Lu3MoO (R-3c)

Lu3MoO was built from Sc3IrO (C2/c; itself a constructed crystal) by replacing Sc by Lu, then replacing Ir by Mo.

Structure relaxed by r2SCAN in the program VASP. Relaxed separately: PBEsol (VASP) and the machine-learned potential PET-OMat-S.

Computing times, on virtual CPUs of a shared Intel Xeon server
Method | k-points | One run
r2SCAN (VASP) | 6×6×6 | not given
PBEsol (VASP) | 6×6×6 | not given
PET-OMat-S | n/a | under 1 s on 1 CPU
PBEsol+DMFT (w2dynamics) | 6×6×6 | 6.7 min on 8 CPUs
One run is the wall time to compute the 10-atom cell from scratch, at fixed geometry with those k-points, plus any analysis of its bands, orbitals and charges, which differs between methods. DMFT's k-points and times are for primitive cells, which can have fewer atoms, and one run covers its bands and all the iterations of its loop.

The density of states is a broadened average over interpolated bands, and can be 20% or more from the value at the Fermi level itself.

The crystal is trigonal (R-3c). Its primitive cell in POSCAR format:
Lu3MoO
1.0
5.5914 -3.243 -0.0456
5.5914 3.243 -0.0456
-3.6674 0 5.3228
O Lu Mo
2 6 2
Direct
0 0.5 0
0.5 0 0.5
0.2914 0.7086 0.25
0.7086 0.2914 0.75
0.2086 0.25 0.7086
0.7914 0.75 0.2914
0.75 0.7914 0.7914
0.25 0.2086 0.2086
0.75 0.25 0.25
0.25 0.75 0.75

Property | Method and value
Formation energy (eV/atom) | r2SCAN gives −1.096, PBEsol gives −1.019
Volume per atom (Å³) | r2SCAN gives 19.19, PBEsol gives 18.57, PET-OMat-S gives 20.30
Density of states at E_F (states/eV per atom) | r2SCAN gives 0.48, PBEsol gives 0.54

It has no band gap in r2SCAN, and the states at the Fermi level are mainly Mo d and Lu d. Dynamical mean-field theory (PBEsol+DMFT in w2dynamics; U = 3.7 eV and J = 0.53 eV on Mo d; a static U of 8 eV on O p; no 4f states) describes the paramagnet at 600 K. Such results depend on U and J, and some true Mott insulators stay metals. The paramagnet is a Fermi liquid. It has a mass enhancement of 1.1 and no large unscreened d moment.

At 0 K, PET-OMat-S finds a vibration that is very soft or unstable.